Relaxed point defects in HgZn3Te4 (Pmn21)

Each is one defect in a periodic cell, named by the atoms that it adds and removes. Nearby atoms may have rearranged, and its site needn't be the most stable one. Unless it was free, the lattice is the bulk crystal's, which may come from another functional.

Zn in place of one Te atom (Hg6Te23Zn19, charge -1, atomic moments summing to 0.5 μB), relaxed in r2SCAN+rVV10:
48
Lattice="0 7.551 -7.1916 8.721 0 -7.1916 -8.721 -7.551 -7.1916" pbc="T T T"
Te 0.008 1.137 -18.767
Zn 0.07 -1.393 -18.072
Zn 2.131 2.519 -18.011
Te 0.075 -1.406 -15.442
Te 2.29 2.586 -15.367
Te -4.279 -1.282 -15.103
Zn 6.517 4.981 -14.457
Hg 0.042 -6.344 -14.387
Zn -2.053 -2.554 -14.42
Zn 2.222 -2.607 -14.433
Hg 0.03 1.218 -14.356
Zn -4.329 1.275 -14.42
Zn 4.346 1.286 -14.393
Zn 1.789 -2.973 -12.094
Te -4.275 -6.119 -11.79
Te -6.473 -2.554 -11.784
Te -1.641 -2.54 -11.782
Te -4.362 1.415 -11.786
Te 4.369 1.366 -11.769
Te 6.648 4.951 -11.812
Te 2.069 5.097 -11.719
Te -0.013 1.36 -11.54
Zn -6.499 -5.037 -10.882
Zn 2.237 2.625 -10.872
Zn -2.214 2.689 -10.859
Zn -2.085 -4.981 -10.808
Hg -4.039 -1.216 -10.815
Zn 6.542 2.516 -10.813
Hg 2.972 -1.031 -10.707
Hg 4.436 6.345 -10.722
Zn 0.341 -1.113 -10.614
Te -6.404 -5.064 -8.264
Te -2.246 -4.967 -8.169
Te -2.274 2.53 -8.209
Te 2.314 2.527 -8.205
Te 6.473 2.544 -8.175
Te 0.019 6.1 -8.185
Te 4.379 -1.253 -8.063
Te -0.009 -1.429 -8.031
Te -4.342 -1.251 -8.007
Zn 4.383 1.225 -7.226
Hg 0.001 1.263 -7.162
Zn 2.205 4.97 -7.226
Zn 2.251 -2.494 -7.148
Zn -2.229 -2.544 -7.049
Te -2.425 -2.398 -4.445
Te 0.011 1.239 -4.359
Zn -0.162 -1.339 -3.648

Zn in place of one Te atom (Hg6Te23Zn19, charge -3, atomic moments summing to 0.6 μB), relaxed in r2SCAN+rVV10:
48
Lattice="0 7.551 -7.1916 8.721 0 -7.1916 -8.721 -7.551 -7.1916" pbc="T T T"
Te 0.13 1.171 -18.727
Zn 0.002 -1.358 -18.133
Zn 2.309 2.784 -18.028
Te -0.004 -1.363 -15.518
Te 2.282 2.536 -15.309
Te -4.293 -1.269 -15.068
Zn -2.039 -2.576 -14.386
Zn 2.213 -2.417 -14.37
Zn -4.341 1.328 -14.433
Zn 6.491 5.014 -14.426
Hg 0.1 -6.245 -14.328
Hg 0.01 1.199 -14.321
Zn 4.349 1.299 -14.275
Zn 1.383 -2.912 -12.253
Te -4.273 -6.103 -11.775
Te -1.414 -2.65 -11.816
Te -6.551 -2.549 -11.784
Te -4.37 1.37 -11.809
Te 6.584 4.952 -11.797
Te 4.328 1.219 -11.67
Te 2.044 5.085 -11.699
Te -0.058 1.478 -11.528
Zn -6.52 -5.016 -10.884
Hg -3.868 -1.368 -10.932
Zn 6.447 2.487 -10.857
Zn 2.268 2.598 -10.871
Zn -2.309 2.727 -10.878
Zn -2.035 -5.009 -10.823
Zn 0.774 -0.918 -10.764
Hg 4.383 6.354 -10.688
Hg 3.154 -2.132 -10.543
Te -6.393 -4.96 -8.275
Te -2.247 -4.932 -8.176
Te 2.292 2.547 -8.189
Te 6.479 2.539 -8.196
Te -2.304 2.573 -8.198
Te -0.007 6.163 -8.159
Te -0.009 -1.419 -8.146
Te -4.352 -1.178 -8.06
Te 4.348 -1.242 -7.982
Hg -0.034 1.213 -7.186
Zn 4.381 1.268 -7.216
Zn 2.163 4.989 -7.199
Zn -2.258 -2.463 -7.097
Zn 2.18 -2.53 -7.138
Te -2.417 -2.345 -4.469
Te -0.012 1.251 -4.366
Zn -0.169 -1.318 -3.62

Te in place of one Hg atom (Hg11Te49Zn36, charge +2), relaxed in r2SCAN+rVV10:
96
Lattice="8.721 7.551 -7.1916 -8.721 7.551 -7.1916 0 15.1021 7.1916" pbc="T T T"
Te -2.11 12.519 -11.764
Te 2.105 12.516 -11.762
Te -0.004 16.315 -11.44
Zn -0.001 13.699 -10.792
Zn -0.002 21.347 -10.794
Te -2.273 10.134 -8.188
Te 2.256 10.124 -8.183
Te -6.281 10.172 -8.21
Te 6.26 10.169 -8.21
Te -0.013 13.703 -8.173
Te -2.276 17.658 -8.185
Te 2.253 17.66 -8.182
Te -0.015 21.236 -8.172
Te -4.365 13.878 -7.945
Te 4.336 13.877 -7.946
Zn -4.257 8.786 -7.157
Hg -0.012 8.76 -7.162
Zn -6.558 12.641 -7.181
Zn -2.193 12.57 -7.201
Zn 2.163 12.563 -7.203
Zn 6.526 12.64 -7.182
Zn -4.377 16.412 -7.211
Zn 4.354 16.412 -7.212
Zn -2.2 20.116 -7.222
Zn 2.168 20.117 -7.224
Hg -0.014 23.853 -7.152
Zn 4.243 8.777 -7.15
Hg -0.012 16.334 -7.128
Te -2.089 4.981 -4.581
Te 2.083 4.986 -4.582
Te -4.339 8.933 -4.554
Te -2.086 12.523 -4.579
Te 2.081 12.527 -4.58
Te -6.626 12.553 -4.571
Te 6.622 12.55 -4.572
Te -4.364 16.501 -4.582
Te 4.353 16.5 -4.583
Te -2.08 20.064 -4.591
Te 2.075 20.067 -4.592
Te -4.359 24.029 -4.581
Te 4.341 24.03 -4.578
Te 4.326 8.936 -4.549
Te -0.004 8.762 -4.36
Te -0.007 23.863 -4.354
Te -0.005 16.311 -4.345
Zn -0.002 6.242 -3.616
Zn -6.46 10.142 -3.611
Zn -2.155 10.091 -3.607
Zn 2.144 10.098 -3.605
Zn 6.453 10.139 -3.611
Zn -0.002 13.787 -3.61
Hg -4.324 13.882 -3.552
Hg 4.33 13.882 -3.555
Zn -6.548 17.628 -3.639
Zn -2.183 17.626 -3.623
Zn 2.172 17.629 -3.626
Zn 6.54 17.625 -3.641
Zn -0.002 21.335 -3.619
Hg -4.339 21.39 -3.589
Hg 4.34 21.39 -3.591
Zn -2.181 25.167 -3.631
Zn 2.164 25.163 -3.627
Hg -4.347 6.304 -3.547
Hg 4.347 6.306 -3.547
Te -0.016 6.148 -0.984
Te -2.283 10.118 -0.983
Te 2.258 10.119 -0.979
Te -0.017 13.685 -0.976
Te 6.447 17.65 -0.999
Te -6.477 17.656 -0.996
Te -2.293 17.651 -0.988
Te 2.258 17.657 -0.988
Te -0.016 21.238 -0.985
Te -4.38 13.876 -0.757
Te 4.348 13.874 -0.759
Te -4.341 21.408 -0.774
Te 4.322 21.404 -0.776
Te -0.013 1.246 -0.008
Hg -0.014 8.801 0.039
Zn -2.203 12.566 -0.032
Zn 2.168 12.568 -0.034
Hg -0.016 16.32 -0.007
Zn -4.38 16.402 -0.023
Zn 4.34 16.398 -0.028
Zn -6.452 20.065 0.012
Zn -2.175 20.077 -0.025
Zn 2.145 20.089 -0.027
Zn 6.427 20.054 0.011
Te -2.098 12.523 2.611
Te 2.093 12.525 2.61
Te -0.004 8.761 2.835
Te -0.005 16.326 2.835
Zn -0.001 13.794 3.497
Zn -2.195 17.631 3.493
Zn 2.183 17.635 3.491
Te -0.013 13.549 6.186

Hg in place of one Te atom (Hg13Te47Zn36, charge +2), relaxed in r2SCAN+rVV10:
96
Lattice="8.721 7.551 -7.1916 -8.721 7.551 -7.1916 0 15.1021 7.1916" pbc="T T T"
Te -2.074 12.53 -11.784
Te 2.09 12.527 -11.783
Te -0.023 16.328 -11.596
Zn 0.011 13.781 -10.82
Zn -0.257 21.513 -10.681
Te -6.468 10.063 -8.173
Te -2.258 10.112 -8.203
Te 2.271 10.127 -8.188
Te 6.416 10.123 -8.205
Te 0.003 13.702 -8.193
Te -2.274 17.676 -8.169
Te 2.256 17.673 -8.15
Te -0.001 21.264 -8.136
Te 4.356 13.891 -7.967
Te -4.333 13.9 -7.94
Zn -4.326 8.845 -7.252
Zn -2.158 12.543 -7.264
Zn 6.511 12.553 -7.257
Hg 0.014 8.765 -7.189
Zn 4.339 8.848 -7.22
Zn 2.182 12.566 -7.237
Zn -4.376 16.44 -7.241
Zn 4.374 16.408 -7.203
Zn -2.214 20.117 -7.206
Zn 2.175 20.123 -7.187
Hg -0.037 16.307 -7.139
Hg -0.016 23.949 -7.139
Te -2.078 4.983 -4.598
Te 2.092 4.976 -4.586
Te -4.333 8.963 -4.606
Te 4.37 8.952 -4.58
Hg -6.651 12.484 -4.584
Te -2.064 12.488 -4.618
Te 2.097 12.529 -4.599
Te 6.671 12.501 -4.612
Te -4.393 16.539 -4.604
Te 4.364 16.49 -4.58
Te -2.091 20.076 -4.584
Te 2.1 20.073 -4.577
Te 4.36 24.047 -4.581
Te -4.358 24.055 -4.588
Te 0.009 8.759 -4.378
Te 0.002 23.863 -4.355
Te 0.002 16.314 -4.35
Zn 2.181 10.083 -3.651
Zn 0.01 6.238 -3.638
Hg -4.353 6.273 -3.578
Hg 4.371 6.309 -3.612
Zn -2.143 10.054 -3.595
Zn 6.525 10.078 -3.591
Zn 0.021 13.797 -3.611
Hg 4.357 13.864 -3.569
Zn -2.164 17.641 -3.625
Zn 2.182 17.628 -3.614
Zn 6.53 17.642 -3.631
Zn -6.544 17.691 -3.583
Zn 0.003 21.337 -3.618
Hg -4.348 21.432 -3.572
Hg 4.376 21.423 -3.56
Zn -2.174 25.18 -3.649
Zn 2.18 25.181 -3.633
Zn -6.524 9.738 -3.504
Hg -4.031 14.048 -3.467
Te -0.026 6.187 -0.971
Te -2.282 10.137 -0.984
Te 2.281 10.145 -1.019
Te -0.002 13.705 -0.988
Te -6.453 17.682 -0.975
Te -2.274 17.669 -0.997
Te 2.267 17.671 -0.988
Te 6.435 17.672 -1.004
Te -0.006 21.24 -0.99
Te 4.36 13.886 -0.771
Te -4.366 21.43 -0.771
Te 4.349 21.429 -0.764
Te -4.374 13.881 -0.74
Zn 2.205 5.018 -0.451
Hg -0.08 1.188 -0.039
Hg 0.018 8.854 -0.019
Zn -2.163 12.576 -0.016
Zn 2.182 12.578 -0.036
Hg 0.001 16.342 0.023
Zn -4.361 16.438 -0.014
Zn 4.352 16.415 -0.026
Zn -6.54 20.129 -0.031
Zn -2.19 20.119 -0.045
Zn 2.174 20.117 -0.042
Zn 6.518 20.115 -0.04
Te -2.082 12.528 2.608
Te 2.1 12.545 2.598
Te 0.033 8.802 2.794
Te 0 16.318 2.825
Zn -2.177 17.632 3.539
Zn 2.177 17.628 3.54
Zn 0.007 13.795 3.566
Te -0.007 13.672 6.196

One Hg vacancy (Hg11Te48Zn36, charge -2), relaxed in r2SCAN+rVV10:
95
Lattice="8.721 7.551 -7.1916 -8.721 7.551 -7.1916 0 15.1021 7.1916" pbc="T T T"
Te 0.001 16.312 -11.861
Te -2.065 12.547 -11.788
Te 2.071 12.55 -11.788
Zn 0.003 13.934 -10.854
Zn 0.008 21.332 -10.83
Te -2.313 10.12 -8.183
Te 2.304 10.114 -8.178
Te -0.007 13.701 -8.202
Te -2.277 17.664 -8.211
Te 2.263 17.663 -8.21
Te -0.019 21.256 -8.183
Te -6.687 9.977 -8.087
Te 6.684 9.978 -8.086
Te -4.386 13.867 -7.961
Te 4.369 13.865 -7.965
Zn -4.487 8.918 -7.255
Zn 4.483 8.917 -7.253
Zn -6.539 12.424 -7.273
Zn 6.516 12.423 -7.27
Hg -0.004 8.82 -7.195
Zn -2.194 12.573 -7.243
Zn 2.175 12.571 -7.244
Hg -0.006 16.326 -7.198
Zn -4.363 16.402 -7.228
Zn 4.343 16.394 -7.227
Zn -2.206 20.103 -7.237
Zn 2.161 20.105 -7.237
Hg -0.007 23.909 -7.167
Te -2.088 4.958 -4.568
Te 2.092 4.959 -4.569
Te -4.383 8.956 -4.591
Te 4.381 8.954 -4.588
Te -6.639 12.495 -4.598
Te -2.086 12.532 -4.596
Te 2.092 12.533 -4.595
Te 6.649 12.495 -4.598
Te -4.368 16.497 -4.585
Te 4.366 16.497 -4.583
Te -2.094 20.087 -4.593
Te 2.098 20.088 -4.592
Te -4.373 24.066 -4.564
Te 4.376 24.068 -4.564
Te 0.002 8.768 -4.372
Te 0.003 16.319 -4.373
Te 0.004 23.879 -4.353
Zn -6.67 9.994 -3.678
Zn 6.669 9.993 -3.677
Zn 0.003 6.232 -3.608
Hg -4.367 6.319 -3.587
Hg 4.378 6.316 -3.586
Zn -2.195 10.073 -3.647
Zn 2.197 10.074 -3.645
Hg -4.39 13.845 -3.584
Zn 0.005 13.79 -3.624
Hg 4.403 13.845 -3.586
Zn -2.178 17.634 -3.641
Zn 2.18 17.637 -3.638
Zn 6.551 17.65 -3.619
Zn -6.544 17.657 -3.615
Zn 0.005 21.345 -3.614
Zn -2.187 25.218 -3.629
Zn 2.193 25.221 -3.626
Hg -4.367 21.431 -3.54
Hg 4.38 21.433 -3.542
Te -0.01 6.111 -0.976
Te -2.281 10.122 -0.998
Te 2.261 10.126 -0.993
Te -0.015 13.708 -0.99
Te -6.456 17.701 -0.979
Te -2.273 17.671 -1.003
Te 2.261 17.669 -0.999
Te 6.446 17.707 -0.984
Te -0.004 21.248 -0.974
Te -4.375 13.889 -0.763
Te 4.343 13.894 -0.765
Te -4.38 21.438 -0.742
Te 4.372 21.44 -0.745
Zn -6.662 20.189 -0.072
Zn 6.655 20.197 -0.072
Hg -0.009 8.746 0.008
Zn -2.197 12.567 -0.018
Zn 2.164 12.572 -0.018
Zn -4.372 16.427 -0.009
Zn 4.364 16.43 -0.01
Zn -2.206 20.121 -0.017
Zn 2.196 20.123 -0.02
Hg -0.008 16.343 0.08
Te -2.067 12.545 2.618
Te 2.073 12.549 2.619
Te 0.005 8.773 2.825
Te 0.003 16.325 2.858
Zn 0.004 13.801 3.719
Zn -2.179 17.641 3.717
Zn 2.184 17.641 3.715
Te -0.004 13.978 6.295
